Relaxed point defects in ZnAgGaTe3 (I-42d)

Each is one defect in a periodic cell, named by the atoms that it adds and removes. Nearby atoms may have rearranged, and its site needn't be the most stable one. Unless it was free, the lattice is the bulk crystal's, which may come from another functional.

Ag in place of one Te atom (Ag17Ga16Te47Zn16, charge -3), loosely relaxed in r2SCAN:
96
Lattice="0 12.5376 0 12.5376 6.2688 0 3.1344 -3.1344 -18.2968" pbc="T T T"
Zn 6.278 6.173 -18.295
Zn 9.425 9.334 -18.295
Zn 12.442 12.565 -18.254
Zn 5.95 0.026 -17.915
Zn 3.09 2.697 -17.862
Ag 5.639 2.516 -17.327
Te 13.974 10.899 -16.877
Te 10.994 1.749 -16.808
Te 7.575 4.456 -16.794
Te 14.199 4.752 -16.753
Te 11.023 7.834 -16.813
Te 4.765 7.909 -16.847
Te 7.824 10.835 -16.849
Ag 3.898 0.756 -16.18
Ag 3.11 6.228 -15.359
Ga 12.584 3.215 -15.281
Ag 9.291 6.183 -15.342
Ga 6.277 9.414 -15.277
Ga 12.57 9.386 -15.266
Ag 9.391 12.538 -15.336
Ga 5.48 2.317 -14.721
Te 14.195 7.749 -13.963
Te 4.776 11.175 -13.955
Te 14.064 14.141 -13.766
Te 11.05 4.723 -13.73
Te 4.792 4.801 -13.675
Te 7.761 7.858 -13.731
Te 11.059 10.962 -13.745
Te 7.893 1.528 -13.578
Ga 12.618 6.359 -12.325
Ag 3.235 9.553 -12.314
Ga 12.575 12.544 -12.266
Ag 3.119 3.114 -12.247
Ga 6.219 6.349 -12.193
Ag 9.424 9.404 -12.151
Ga 6.36 12.476 -12.226
Ag 9.464 3.198 -12.043
Te 4.782 1.466 -10.679
Te 14.084 4.806 -10.698
Te 14.066 11.034 -10.666
Te 7.764 4.849 -10.617
Te 11.063 7.768 -10.649
Te 4.734 7.887 -10.634
Te 7.788 10.986 -10.58
Te 11.09 14.007 -10.62
Zn 3.148 0.005 -9.192
Zn 6.256 3.145 -9.198
Zn 3.135 6.308 -9.212
Zn 9.429 6.296 -9.163
Zn 12.537 9.424 -9.17
Zn 9.415 12.536 -9.17
Zn 12.602 15.697 -9.202
Zn 6.266 9.409 -9.084
Te 1.662 1.641 -7.703
Te 10.931 4.644 -7.729
Te 4.606 4.662 -7.71
Te 1.657 7.897 -7.684
Te 10.889 10.915 -7.664
Te 7.931 14.184 -7.717
Te 7.92 7.881 -7.644
Te 4.612 10.931 -7.648
Ag 12.564 6.266 -6.198
Ag 12.554 12.536 -6.154
Ag 6.283 12.581 -6.184
Ga 3.127 3.152 -6.084
Ag 6.233 6.266 -6.145
Ga 3.138 9.396 -6.066
Ga 9.4 9.403 -6.069
Ga 9.444 15.68 -6.121
Te 4.717 1.667 -4.586
Te 7.871 4.63 -4.618
Te 10.988 7.893 -4.593
Te 1.568 10.89 -4.581
Te 7.812 10.903 -4.578
Te 10.977 14.179 -4.58
Te 1.574 4.641 -4.537
Te 4.654 7.859 -4.514
Ga 6.231 3.227 -3.024
Ag 9.429 6.252 -2.986
Ga 6.261 9.384 -3.044
Ga 12.529 9.382 -3.021
Ag 3.152 12.549 -3.01
Ag 9.382 12.582 -2.978
Ga 12.588 15.609 -2.974
Ag 3.096 6.253 -2.792
Te 1.485 1.589 -1.489
Te 7.753 7.862 -1.484
Te 4.757 10.887 -1.488
Te 11.001 10.904 -1.51
Te 7.71 14.167 -1.476
Te 11.023 17.156 -1.438
Te 4.709 4.538 -1.333
Te 1.348 7.766 -1.279
Zn 6.161 6.334 -0.006
Zn 12.504 6.282 -0.001
Zn 9.44 9.35 -0.007

Ag in place of one Te atom (Ag17Ga16Te47Zn16, charge -2, atomic moments summing to 0.6 μB), relaxed in r2SCAN:
96
Lattice="0 12.5376 0 12.5376 6.2688 0 3.1344 -3.1344 -18.2968" pbc="T T T"
Zn 15.641 3.146 -18.278
Zn 9.315 3.185 -18.29
Zn 6.299 6.177 -18.291
Zn 12.562 6.22 -18.28
Zn 9.401 9.376 -18.281
Zn 12.519 12.523 -18.247
Zn 5.921 0.022 -18.056
Zn 3.163 2.673 -17.988
Ag 5.667 2.495 -17.281
Te 14.046 10.808 -16.858
Te 7.772 10.89 -16.863
Te 11.038 1.718 -16.822
Te 7.589 4.447 -16.787
Te 4.77 7.906 -16.849
Te 11.004 7.86 -16.809
Te 14.196 4.756 -16.748
Ag 3.944 0.701 -16.148
Ag 3.099 6.241 -15.375
Ga 12.588 3.208 -15.273
Ag 9.283 6.2 -15.34
Ga 6.266 9.428 -15.279
Ag 9.374 12.564 -15.346
Ga 12.551 9.38 -15.235
Ga 5.384 2.39 -14.65
Te 4.76 11.183 -13.958
Te 14.152 7.755 -13.9
Te 11.048 10.991 -13.756
Te 14.069 14.14 -13.763
Te 11.038 4.723 -13.739
Te 7.756 7.873 -13.734
Te 7.827 1.558 -13.624
Te 4.767 4.857 -13.644
Ga 12.6 6.317 -12.298
Ag 3.228 9.556 -12.309
Ga 12.571 12.552 -12.256
Ag 3.134 3.115 -12.228
Ga 6.228 6.376 -12.165
Ag 9.431 9.415 -12.159
Ga 6.356 12.482 -12.23
Ag 9.432 3.183 -12.074
Te 4.79 1.469 -10.672
Te 14.078 4.797 -10.679
Te 11.072 7.772 -10.667
Te 14.067 11.04 -10.665
Te 7.765 4.848 -10.621
Te 4.731 7.904 -10.623
Te 7.785 10.991 -10.592
Te 11.066 14.016 -10.631
Zn 3.152 0.015 -9.184
Zn 6.259 3.15 -9.189
Zn 3.135 6.313 -9.21
Zn 9.439 6.292 -9.177
Zn 12.556 9.418 -9.169
Zn 9.411 12.535 -9.175
Zn 12.575 15.686 -9.187
Zn 6.261 9.423 -9.079
Te 1.662 1.633 -7.687
Te 10.915 4.643 -7.707
Te 4.607 4.667 -7.709
Te 1.653 7.898 -7.684
Te 7.932 7.884 -7.664
Te 10.891 10.909 -7.68
Te 7.932 14.181 -7.711
Te 4.607 10.942 -7.636
Ag 12.573 6.245 -6.182
Ag 6.251 6.271 -6.162
Ag 12.55 12.529 -6.169
Ag 6.293 12.575 -6.177
Ga 3.134 3.153 -6.088
Ga 3.134 9.395 -6.066
Ga 9.405 9.402 -6.08
Ga 9.424 15.677 -6.101
Te 4.717 1.657 -4.583
Te 7.848 4.631 -4.591
Te 10.981 7.879 -4.6
Te 7.825 10.9 -4.572
Te 10.975 14.166 -4.578
Te 1.571 4.641 -4.547
Te 4.678 7.873 -4.532
Te 1.56 10.869 -4.55
Ga 12.522 9.376 -3.054
Ga 6.241 3.185 -3.019
Ag 9.425 6.248 -2.979
Ga 6.274 9.385 -3.035
Ag 3.165 12.53 -3.008
Ag 9.383 12.572 -2.976
Ga 12.56 15.599 -2.978
Ag 3.115 6.264 -2.852
Te 1.468 1.573 -1.516
Te 7.761 7.861 -1.469
Te 4.773 10.89 -1.473
Te 11.008 10.886 -1.506
Te 7.735 14.164 -1.457
Te 4.717 4.559 -1.369
Te 11.037 17.156 -1.438
Te 1.383 7.775 -1.315

Ag in place of one Zn atom (Ag17Ga16Te48Zn15, charge -1), relaxed in r2SCAN:
96
Lattice="0 12.5376 0 12.5376 6.2688 0 3.1344 -3.1344 -18.2968" pbc="T T T"
Zn 6.269 0.002 -18.292
Zn 9.413 3.114 -18.26
Zn 15.658 3.16 -18.263
Zn 12.495 6.259 -18.292
Te 11.06 1.628 -16.811
Te 4.765 1.658 -16.827
Te 7.836 4.555 -16.771
Te 14.017 4.644 -16.813
Te 11.012 7.934 -16.819
Te 4.7 7.988 -16.771
Te 7.773 10.882 -16.831
Te 14.056 10.874 -16.821
Ag 3.14 0.01 -15.335
Ag 3.134 6.269 -15.32
Ag 9.408 6.266 -15.313
Ag 9.399 12.53 -15.336
Ga 6.313 3.114 -15.236
Ga 12.543 3.13 -15.226
Ga 6.226 9.427 -15.238
Ga 12.537 9.4 -15.24
Te 7.783 1.537 -13.696
Te 4.779 4.693 -13.737
Te 11.042 4.702 -13.711
Te 7.759 7.849 -13.74
Te 14.044 7.836 -13.721
Te 4.758 11.003 -13.699
Te 11.03 10.967 -13.722
Te 14.04 14.096 -13.709
Ga 6.268 6.272 -12.233
Ga 12.549 6.262 -12.211
Ga 6.27 12.537 -12.188
Ga 12.524 12.54 -12.212
Ag 3.145 3.143 -12.133
Ag 9.408 3.133 -12.121
Ag 3.139 9.405 -12.125
Ag 9.396 9.397 -12.128
Te 4.757 1.49 -10.614
Te 7.772 4.788 -10.633
Te 14.05 4.78 -10.615
Te 4.765 7.75 -10.624
Te 11.037 7.751 -10.626
Te 7.775 11.042 -10.609
Te 14.047 11.056 -10.633
Te 11.03 14.021 -10.609
Zn 6.26 3.148 -9.155
Zn 3.127 6.274 -9.155
Zn 9.398 6.268 -9.16
Zn 12.552 9.402 -9.158
Zn 3.136 -0.002 -9.144
Zn 6.27 9.396 -9.139
Zn 9.392 12.537 -9.145
Zn 12.541 15.674 -9.139
Te 1.651 1.622 -7.675
Te 10.874 4.64 -7.681
Te 4.61 4.653 -7.68
Te 1.652 7.897 -7.67
Te 7.928 7.893 -7.674
Te 4.613 10.904 -7.672
Te 10.893 10.905 -7.691
Te 7.906 14.174 -7.684
Ag 6.254 6.284 -6.175
Ag 12.541 6.251 -6.181
Ag 6.265 12.536 -6.184
Ag 12.528 12.538 -6.183
Ga 3.132 3.138 -6.088
Ga 9.384 3.139 -6.089
Ga 3.13 9.403 -6.067
Ga 9.424 9.4 -6.089
Te 4.708 1.64 -4.587
Te 1.555 4.631 -4.586
Te 7.829 4.655 -4.579
Te 4.711 7.915 -4.559
Te 10.977 7.881 -4.58
Te 1.556 10.899 -4.562
Te 7.86 10.911 -4.608
Te 10.945 14.169 -4.603
Ga 6.272 3.143 -3.06
Ga 12.531 9.393 -3.059
Ga 6.284 9.45 -3.059
Ga 12.524 15.631 -3.064
Ag 3.133 6.258 -2.991
Ag 9.403 6.269 -2.96
Ag 9.401 12.539 -2.98
Ag 3.135 12.552 -2.987
Te 1.479 1.629 -1.472
Te 4.788 4.644 -1.475
Te 1.41 7.823 -1.535
Te 7.735 7.887 -1.476
Te 11.016 10.877 -1.479
Te 4.84 10.974 -1.53
Te 7.782 14.193 -1.479
Te 11.072 17.186 -1.478
Ag 3.118 9.395 -0.009
Zn 12.513 12.515 -0.037
Zn 6.279 12.554 -0.041
Zn 9.44 15.683 0.001

Ag in place of one Ga atom (Ag17Ga15Te48Zn16, charge -2), relaxed in r2SCAN:
96
Lattice="0 12.5376 0 12.5376 6.2688 0 3.1344 -3.1344 -18.2968" pbc="T T T"
Zn 6.265 -0.003 -18.282
Zn 12.566 6.273 -18.273
Zn 12.506 12.527 -18.274
Te 4.756 1.664 -16.826
Te 11.02 1.652 -16.795
Te 7.779 4.617 -16.846
Te 14.058 4.612 -16.797
Te 4.764 7.925 -16.838
Te 11.034 7.926 -16.826
Te 7.775 10.867 -16.827
Te 14.047 10.879 -16.828
Ag 3.162 -0.005 -15.32
Ga 6.264 3.15 -15.253
Ag 3.122 6.287 -15.345
Ag 9.404 6.264 -15.343
Ag 9.387 12.524 -15.331
Ga 12.542 3.127 -15.218
Ga 6.27 9.393 -15.231
Ga 12.547 9.396 -15.24
Te 7.763 1.573 -13.753
Te 4.77 4.73 -13.748
Te 11.039 4.713 -13.726
Te 7.771 7.818 -13.726
Te 14.034 7.813 -13.738
Te 4.775 10.963 -13.712
Te 11.038 10.965 -13.747
Te 14.046 14.099 -13.71
Ga 6.281 0.013 -12.21
Ag 3.142 3.136 -12.187
Ga 6.25 6.281 -12.185
Ga 12.554 6.253 -12.184
Ga 12.525 12.524 -12.209
Ag 9.375 3.156 -12.149
Ag 3.137 9.404 -12.094
Ag 9.431 9.379 -12.148
Te 4.778 1.53 -10.666
Te 14.037 11.008 -10.67
Te 7.816 11.056 -10.68
Te 10.992 14.017 -10.675
Te 7.775 4.793 -10.617
Te 14.054 4.793 -10.602
Te 4.761 7.749 -10.603
Te 11.032 7.743 -10.617
Zn 3.23 -0.004 -9.151
Zn 3.039 6.287 -9.154
Zn 6.25 9.496 -9.154
Zn 9.398 12.535 -9.164
Zn 12.56 15.588 -9.157
Zn 6.261 3.15 -9.129
Zn 9.403 6.267 -9.114
Zn 12.549 9.394 -9.133
Te 1.667 1.614 -7.683
Te 10.909 4.628 -7.691
Te 4.595 4.659 -7.687
Te 1.606 7.867 -7.722
Te 7.894 7.906 -7.692
Te 4.658 10.942 -7.725
Te 10.857 10.89 -7.686
Te 7.943 14.184 -7.685
Ag 6.273 6.261 -6.168
Ag 12.523 6.277 -6.167
Ag 12.53 12.523 -6.233
Ag 6.268 12.554 -6.235
Ga 3.133 3.136 -6.089
Ga 9.353 9.413 -6.08
Ga 9.45 15.655 -6.081
Ag 3.135 9.403 -6.01
Te 4.705 1.616 -4.578
Te 7.857 4.618 -4.592
Te 1.564 4.656 -4.577
Te 10.95 7.919 -4.587
Te 7.796 10.911 -4.567
Te 11.008 14.163 -4.562
Te 4.78 7.812 -4.486
Te 1.488 10.995 -4.491
Ga 6.275 3.123 -3.082
Ga 6.276 9.309 -3.07
Ga 12.533 9.414 -3.08
Ga 12.533 15.766 -3.071
Ag 9.403 6.265 -2.985
Ag 9.399 12.536 -3.008
Ag 3.152 6.252 -2.944
Ag 3.114 12.558 -2.949
Te 1.469 1.654 -1.452
Te 1.472 7.916 -1.496
Te 4.794 10.893 -1.502
Te 11.047 10.921 -1.479
Te 7.753 14.15 -1.476
Te 4.799 4.61 -1.45
Te 7.809 7.899 -1.431
Te 10.998 17.171 -1.428
Zn 0.014 6.288 -0.034
Zn 6.29 6.267 -0.018
Zn 12.518 6.268 -0.016
Zn 3.135 9.406 -0.04
Zn 6.251 12.514 -0.032

Ag in place of one Ga atom (Ag17Ga15Te48Zn16, charge -1, atomic moments summing to 0.7 μB), relaxed in r2SCAN:
96
Lattice="0 12.5376 0 12.5376 6.2688 0 3.1344 -3.1344 -18.2968" pbc="T T T"
Zn 6.269 0.003 -18.284
Zn 12.566 6.283 -18.267
Zn 12.506 12.526 -18.267
Te 4.755 1.659 -16.826
Te 11.018 1.651 -16.796
Te 7.779 4.618 -16.844
Te 14.054 4.615 -16.8
Te 4.764 7.923 -16.839
Te 11.031 7.928 -16.824
Te 7.775 10.874 -16.827
Te 14.048 10.879 -16.826
Ag 3.156 -0.005 -15.317
Ga 6.263 3.147 -15.252
Ag 3.126 6.284 -15.341
Ag 9.403 6.265 -15.34
Ag 9.389 12.524 -15.327
Ga 12.541 3.128 -15.219
Ga 6.269 9.394 -15.234
Ga 12.547 9.397 -15.238
Te 7.762 1.572 -13.751
Te 4.766 4.72 -13.742
Te 11.036 4.712 -13.727
Te 7.772 7.822 -13.728
Te 14.037 7.818 -13.732
Te 4.771 10.962 -13.715
Te 11.037 10.963 -13.746
Te 14.046 14.098 -13.712
Ga 6.275 0.011 -12.218
Ag 3.143 3.133 -12.17
Ag 9.373 3.157 -12.151
Ga 6.254 6.278 -12.199
Ga 12.549 6.257 -12.194
Ga 12.525 12.523 -12.217
Ag 3.137 9.403 -12.101
Ag 9.433 9.378 -12.147
Te 14.038 11.019 -10.658
Te 7.82 11.059 -10.686
Te 10.984 14.012 -10.679
Te 4.768 1.509 -10.647
Te 7.773 4.791 -10.618
Te 14.046 4.784 -10.611
Te 4.763 7.749 -10.613
Te 11.032 7.742 -10.617
Zn 3.205 -0.029 -9.151
Zn 3.053 6.298 -9.161
Zn 6.281 9.47 -9.19
Zn 9.397 12.534 -9.167
Zn 12.53 15.601 -9.186
Zn 6.254 3.154 -9.138
Zn 9.403 6.266 -9.124
Zn 12.551 9.39 -9.141
Te 1.667 1.603 -7.677
Te 10.907 4.629 -7.685
Te 4.596 4.668 -7.683
Te 1.586 7.887 -7.742
Te 7.901 7.903 -7.687
Te 4.689 10.912 -7.738
Te 10.87 10.897 -7.688
Te 7.931 14.18 -7.688
Ag 6.263 6.275 -6.155
Ag 12.537 6.262 -6.155
Ag 6.274 12.543 -6.218
Ag 12.527 12.536 -6.218
Ga 3.134 3.137 -6.097
Ag 3.133 9.399 -6.05
Ga 9.376 9.404 -6.09
Ga 9.433 15.664 -6.09
Te 4.696 1.612 -4.578
Te 7.846 4.632 -4.585
Te 1.574 4.662 -4.581
Te 10.966 7.907 -4.58
Te 7.824 10.911 -4.571
Te 10.986 14.162 -4.568
Te 4.789 7.868 -4.479
Te 1.488 10.94 -4.477
Ga 6.274 3.118 -3.083
Ga 12.54 9.42 -3.08
Ag 3.163 6.271 -2.951
Ag 9.405 6.268 -2.979
Ga 6.311 9.347 -3.044
Ag 3.101 12.546 -2.95
Ag 9.401 12.538 -2.992
Ga 12.495 15.738 -3.048
Te 1.47 1.651 -1.456
Te 4.801 4.624 -1.466
Te 1.47 7.91 -1.491
Te 4.796 10.904 -1.496
Te 11.051 10.919 -1.482
Te 7.754 14.155 -1.476
Te 7.813 7.898 -1.427
Te 10.993 17.177 -1.424
Zn 0.008 6.28 -0.025
Zn 6.29 6.269 -0.01
Zn 12.518 6.27 -0.008
Zn 3.137 9.407 -0.033
Zn 6.256 12.525 -0.024

Zn in place of one Te atom (Ag16Ga16Te47Zn17, charge -2), loosely relaxed in r2SCAN:
96
Lattice="0 12.5376 0 12.5376 6.2688 0 3.1344 -3.1344 -18.2968" pbc="T T T"
Zn 9.417 3.116 -18.288
Zn 12.549 6.244 -18.285
Zn 3.205 9.305 -18.285
Zn 9.416 9.423 -18.293
Zn 12.564 12.522 -18.291
Zn 6.319 -0.044 -18.234
Zn 3.175 3.034 -18.201
Te 7.76 4.584 -16.854
Te 14.052 4.553 -16.875
Te 4.852 7.89 -16.852
Te 11.045 1.628 -16.824
Te 11.045 7.905 -16.825
Te 7.789 10.836 -16.826
Te 14.055 10.854 -16.815
Te 4.741 1.503 -16.671
Ag 3.205 6.259 -15.396
Ag 9.327 12.574 -15.353
Ag 9.404 6.226 -15.349
Ag 2.967 -0.143 -15.172
Ga 6.311 3.095 -15.195
Ga 12.564 3.112 -15.233
Ga 12.501 9.425 -15.204
Ga 6.094 9.572 -15.016
Te 14.055 14.044 -13.76
Te 7.786 1.592 -13.678
Te 4.784 4.7 -13.721
Te 11.072 4.699 -13.729
Te 7.812 7.796 -13.749
Te 14.039 7.895 -13.688
Zn 4.527 10.956 -13.745
Te 10.952 10.982 -13.72
Ga 6.052 12.359 -12.422
Ag 2.965 9.556 -12.264
Ga 6.315 6.297 -12.248
Ga 12.55 6.288 -12.214
Ga 12.5 12.533 -12.239
Ag 3.192 3.138 -12.057
Ag 9.4 3.183 -12.109
Ag 9.333 9.394 -12.083
Te 4.745 7.901 -10.779
Te 4.835 1.515 -10.587
Te 7.76 4.812 -10.587
Te 14.035 4.847 -10.571
Te 11.038 7.776 -10.625
Te 7.767 11.118 -10.625
Te 14.047 11.088 -10.632
Te 11.031 14.042 -10.619
Zn 3.173 6.372 -9.251
Zn 3.187 0.097 -9.161
Zn 9.418 6.288 -9.154
Zn 12.564 9.409 -9.153
Zn 6.313 9.452 -9.208
Zn 9.391 12.531 -9.158
Zn 12.532 15.693 -9.155
Zn 6.237 3.165 -9.119
Te 10.88 4.647 -7.658
Te 4.59 4.721 -7.685
Te 1.663 7.915 -7.7
Te 7.916 7.907 -7.683
Te 4.615 10.919 -7.695
Te 10.905 10.912 -7.679
Te 7.924 14.185 -7.666
Te 1.651 1.638 -7.646
Ag 6.281 6.282 -6.175
Ag 12.544 6.255 -6.158
Ag 6.267 12.536 -6.192
Ag 12.56 12.547 -6.206
Ga 9.394 3.137 -6.073
Ga 3.135 3.178 -6.102
Ga 3.144 9.418 -6.102
Ga 9.414 9.407 -6.103
Te 4.707 1.651 -4.594
Te 1.556 4.642 -4.568
Te 7.821 4.64 -4.558
Te 4.704 7.908 -4.582
Te 10.971 7.898 -4.57
Te 1.571 10.886 -4.55
Te 7.847 10.91 -4.585
Te 10.991 14.163 -4.588
Ga 6.27 9.41 -3.068
Ga 6.268 3.125 -3.038
Ag 3.152 6.26 -2.99
Ag 9.401 6.268 -2.969
Ga 12.551 9.381 -3.043
Ag 3.149 12.55 -2.979
Ag 9.439 12.517 -2.984
Ga 12.55 15.629 -3.034
Te 1.496 1.619 -1.46
Te 4.776 4.636 -1.463
Te 1.473 7.815 -1.458
Te 7.747 7.895 -1.479
Te 4.798 10.908 -1.482
Te 11.069 10.893 -1.457
Te 7.789 14.152 -1.494
Te 11.058 17.164 -1.49
Zn 3.113 9.379 -0.029

Zn in place of one Te atom (Ag16Ga16Te47Zn17, charge +1, atomic moments summing to 0.7 μB), relaxed in r2SCAN:
96
Lattice="0 12.5376 0 12.5376 6.2688 0 3.1344 -3.1344 -18.2968" pbc="T T T"
Zn 6.314 -0.055 -18.287
Zn 12.566 6.261 -18.27
Zn 9.394 9.39 -18.272
Zn 12.529 12.513 -18.293
Zn 3.159 3.056 -18.245
Te 4.741 7.811 -16.927
Te 11.013 1.614 -16.801
Te 7.787 4.587 -16.814
Te 14.091 4.562 -16.797
Te 11.043 7.91 -16.799
Te 7.733 10.834 -16.771
Te 14.055 10.853 -16.831
Te 4.81 1.556 -16.733
Ag 3.147 6.233 -15.357
Ag 3.096 -0.021 -15.297
Ag 9.381 6.277 -15.327
Ga 6.04 9.376 -15.279
Ag 9.343 12.529 -15.295
Ga 6.308 3.112 -15.188
Ga 12.512 3.121 -15.238
Ga 12.559 9.395 -15.227
Te 7.714 7.895 -13.793
Te 14.076 14.111 -13.778
Te 4.776 4.704 -13.726
Te 11.011 4.698 -13.725
Te 14.075 7.836 -13.674
Zn 4.883 10.962 -13.728
Te 11.055 10.976 -13.724
Te 7.711 1.509 -13.641
Ga 6.301 6.291 -12.256
Ga 6.022 0.02 -12.172
Ga 12.508 6.28 -12.22
Ga 12.563 12.548 -12.22
Ag 9.381 3.134 -12.108
Ag 3.153 3.177 -12.093
Ag 3.092 9.427 -12.14
Ag 9.356 9.42 -12.143
Te 14.084 4.847 -10.65
Te 4.799 7.842 -10.704
Te 7.721 11.099 -10.678
Te 7.779 4.823 -10.627
Te 11.017 7.788 -10.647
Te 14.058 11.088 -10.618
Te 11.045 14.03 -10.641
Te 4.734 1.59 -10.515
Zn 3.152 6.343 -9.191
Zn 9.423 6.292 -9.151
Zn 12.535 9.423 -9.157
Zn 6.305 9.455 -9.154
Zn 9.378 12.55 -9.187
Zn 12.567 15.679 -9.176
Zn 3.143 0.052 -9.101
Zn 6.293 3.211 -9.1
Te 1.612 1.639 -7.653
Te 10.91 4.646 -7.695
Te 4.604 4.707 -7.676
Te 1.656 7.915 -7.678
Te 7.918 7.907 -7.685
Te 4.616 10.918 -7.671
Te 10.865 10.924 -7.703
Te 7.929 14.186 -7.681
Ag 6.276 6.297 -6.164
Ag 12.528 12.542 -6.21
Ag 6.274 12.552 -6.191
Ga 3.118 3.165 -6.102
Ag 12.533 6.25 -6.144
Ga 3.148 9.41 -6.071
Ga 9.403 9.41 -6.093
Ga 9.428 15.672 -6.089
Te 4.695 1.645 -4.602
Te 7.838 4.638 -4.59
Te 1.543 4.651 -4.583
Te 4.713 7.905 -4.552
Te 10.962 7.899 -4.573
Te 7.844 10.925 -4.581
Te 10.978 14.149 -4.571
Te 1.566 10.892 -4.544
Ga 6.268 3.129 -3.076
Ga 6.297 9.413 -3.061
Ga 12.541 9.39 -3.063
Ag 3.146 6.243 -2.989
Ag 9.389 6.27 -2.983
Ag 3.152 12.543 -2.981
Ag 9.405 12.538 -2.959
Ga 12.543 15.637 -3.04
Te 1.488 1.617 -1.475
Te 4.786 4.631 -1.469
Te 1.484 7.826 -1.462
Te 7.773 7.897 -1.453
Te 4.795 10.904 -1.474
Te 11.058 10.899 -1.462
Te 7.732 14.152 -1.465
Te 11.021 17.154 -1.491
Zn 3.175 9.332 -0.051
Zn 6.291 6.248 -0.002
Zn 0.012 12.481 -0.049

Zn in place of one Ag atom (Ag15Ga16Te48Zn17, charge +1), relaxed in r2SCAN:
96
Lattice="0 12.5376 0 12.5376 6.2688 0 3.1344 -3.1344 -18.2968" pbc="T T T"
Zn 9.426 3.127 -18.292
Zn 9.385 9.412 -18.294
Zn 15.669 9.402 -18.295
Te 4.752 1.636 -16.812
Te 11.057 1.647 -16.794
Te 7.784 4.603 -16.821
Te 14.053 4.633 -16.841
Te 4.753 7.906 -16.846
Te 11.026 7.935 -16.819
Te 7.754 10.891 -16.801
Te 14.053 10.898 -16.812
Ag 3.126 -0.011 -15.313
Ag 3.142 6.281 -15.318
Ag 9.405 6.268 -15.34
Ga 6.257 9.358 -15.253
Ag 9.404 12.537 -15.325
Ga 6.266 3.125 -15.242
Ga 12.552 3.179 -15.249
Ga 12.544 9.408 -15.239
Te 7.744 1.533 -13.721
Te 4.756 4.696 -13.731
Te 11.019 4.693 -13.722
Te 7.791 7.845 -13.723
Te 14.052 7.839 -13.724
Te 4.711 10.919 -13.678
Te 11.068 11.005 -13.722
Te 14.096 14.152 -13.682
Ga 6.26 6.275 -12.256
Ga 12.548 6.256 -12.251
Ga 6.262 12.529 -12.167
Ga 12.551 12.542 -12.166
Ag 3.139 3.138 -12.118
Ag 9.356 3.136 -12.126
Zn 3.131 9.4 -12.143
Ag 9.456 9.406 -12.125
Te 14.108 4.724 -10.673
Te 4.697 7.805 -10.678
Te 4.759 1.49 -10.612
Te 7.744 4.814 -10.629
Te 11.065 7.721 -10.627
Te 7.792 11.033 -10.625
Te 14.052 11.045 -10.611
Te 11.014 14.032 -10.63
Zn 9.4 6.27 -9.158
Zn 3.162 -0.011 -9.137
Zn 6.274 3.143 -9.136
Zn 3.103 6.278 -9.136
Zn 6.264 9.425 -9.137
Zn 12.541 9.394 -9.136
Zn 9.397 12.538 -9.136
Zn 12.531 15.639 -9.138
Te 1.657 1.612 -7.683
Te 10.891 4.643 -7.695
Te 4.612 4.656 -7.69
Te 1.643 7.898 -7.658
Te 7.911 7.894 -7.69
Te 4.62 10.906 -7.657
Te 10.88 10.902 -7.681
Te 7.922 14.175 -7.673
Ag 6.265 6.27 -6.183
Ag 12.531 6.265 -6.185
Ag 6.272 12.547 -6.178
Ag 12.524 12.527 -6.177
Ga 3.135 3.137 -6.09
Ga 3.132 9.401 -6.064
Ga 9.391 9.404 -6.082
Ga 9.417 15.673 -6.081
Te 4.707 1.636 -4.581
Te 1.564 4.638 -4.581
Te 7.839 4.645 -4.586
Te 4.704 7.889 -4.569
Te 10.967 7.893 -4.584
Te 1.557 10.91 -4.573
Te 7.829 10.913 -4.574
Te 10.97 14.158 -4.572
Ga 6.274 3.14 -3.068
Ga 6.267 9.402 -3.062
Ga 12.528 9.405 -3.072
Ga 12.537 15.661 -3.062
Ag 3.137 6.257 -2.972
Ag 9.399 6.271 -2.98
Ag 3.135 12.542 -2.985
Ag 9.389 12.546 -2.97
Te 1.485 1.632 -1.486
Te 4.795 4.64 -1.465
Te 1.487 7.885 -1.475
Te 7.758 7.899 -1.473
Te 4.78 10.914 -1.478
Te 11.049 10.921 -1.482
Te 7.746 14.172 -1.464
Te 11.049 17.178 -1.485
Zn 3.129 3.137 -0.006
Zn 12.534 6.272 -0.027
Zn 3.148 9.385 -0.015
Zn 9.396 9.424 -0.013
Zn 9.412 15.672 -0.003
